Relaxed surfaces of Zr3NbC4 (Pm-3m)

Miller indices refer to the conventional cell with roughly a = 4.6 Å. A slab's termination, or an adsorbate's site, needn't be the most stable one. Unless it was free, the lattice is the bulk crystal's, which may come from another functional.

A (100) slab (12 C, 3 Nb and 9 Zr atoms), relaxed in r2SCAN with the first 8 atoms held:
24
Lattice="4.6486 0 0 0 4.6486 0 0 0 26.6215" pbc="T T F"
Nb 0 0 12.149
C 2.324 0 12.149
C 0 2.324 12.149
Zr 2.324 2.324 12.149
C 0 0 14.473
Zr 2.324 0 14.473
Zr 0 2.324 14.473
C 2.324 2.324 14.473
C 2.324 0 7.505
C 0 2.324 7.505
Zr 2.324 2.324 7.542
Nb 0 0 7.692
C 0 0 9.762
C 2.324 2.324 9.78
Zr 2.324 0 9.856
Zr 0 2.324 9.856
Nb 0 0 16.779
C 2.324 0 16.823
C 0 2.324 16.823
Zr 2.324 2.324 16.773
C 0 0 19.004
Zr 2.324 0 19.039
Zr 0 2.324 19.039
C 2.324 2.324 19.135
